Relaxed structures from a DFT study of the aqueous cleavage of the Si-Cl bond of Si(SiH3)3-Cl (a cluster model of silicon after a halogen's etch) by HF; 3 further explicit waters

They can include metastable forms and fragments. Learned potentials proposed many of the starting structures.

The reactants' complex (1 Cl, 1 F, 16 H, 3 O and 4 Si atoms, singlet), relaxed in B3LYP-D4 in a continuum of water:
25
pbc="F F F"
Si 0.72 -2.139 0.001
Si -1.46 -1.29 0.193
Si -1.846 -0.069 2.163
Si -2.296 -0.315 -1.775
Cl -2.592 -3.111 0.442
F 3.653 1.36 -0.145
O 1.967 1.403 1.593
O -0.131 1.233 -0.084
O 1.668 1.326 -2.119
H 0.75 -3.123 -1.114
H 1.07 -2.846 1.261
H 1.73 -1.087 -0.259
H -0.572 0.14 2.898
H -2.778 -0.822 3.043
H -2.448 1.254 1.857
H -1.197 -0.073 -2.744
H -3.285 -1.229 -2.406
H -2.969 0.975 -1.476
H 2.973 1.357 0.616
H 1.997 0.615 2.159
H 1.117 1.334 1.078
H -0.671 2.038 -0.106
H 0.448 1.28 -0.889
H 1.679 0.499 -2.625
H 2.472 1.292 -1.562

The products' complex (1 Cl, 1 F, 16 H, 3 O and 4 Si atoms, singlet), relaxed in B3LYP-D4 in a continuum of water:
25
pbc="F F F"
Si -0.843 0.313 -3.358
Si 1.06 0.224 -1.983
Si 1 1.695 -0.15
Si 1.809 -1.942 -1.462
Cl -1.151 -0.928 -0.285
F 2.284 0.844 -2.951
O -0.848 0.382 3.616
O 0.254 -1.536 2.432
O -2.396 1.074 1.762
H -1.401 -1.037 -3.627
H -1.907 1.171 -2.776
H -0.462 0.907 -4.674
H 1.288 1.002 1.131
H -0.31 2.386 -0.039
H 2.044 2.745 -0.336
H 0.885 -2.99 -1.965
H 3.134 -2.165 -2.112
H 1.997 -2.123 0
H -0.117 -1.43 1.52
H -0.344 -0.435 3.18
H -1.362 0.055 4.377
H 1.213 -1.415 2.33
H -2.228 1.983 1.463
H -2.076 0.496 1.024
H -1.523 0.725 2.885

An intermediate (1 Cl, 1 F, 16 H, 3 O and 4 Si atoms, singlet), relaxed in B3LYP-D4 in a continuum of water:
25
pbc="F F F"
Si -2.42 1.647 -1.104
Si -0.958 0.81 0.517
Si -1.866 -0.022 2.506
Si 1.197 1.719 0.609
Cl -1.545 3.105 1.668
F -0.567 -0.73 -0.257
O 0.931 -0.784 -2.567
O 1.422 -2.336 0.771
O 2.784 -1.921 -1.303
H -3.776 1.877 -0.54
H -1.917 2.925 -1.672
H -2.569 0.687 -2.238
H -1.095 0.45 3.685
H -1.837 -1.515 2.525
H -3.283 0.394 2.665
H 1.276 2.988 -0.161
H 1.605 1.989 2.013
H 2.207 0.787 0.028
H 0.596 -1.871 0.52
H 0.558 -1.321 -3.284
H 0.246 -0.758 -1.866
H 1.175 -3.266 0.897
H 2.285 -2.137 -0.405
H 3.487 -1.274 -1.106
H 2.065 -1.443 -1.9
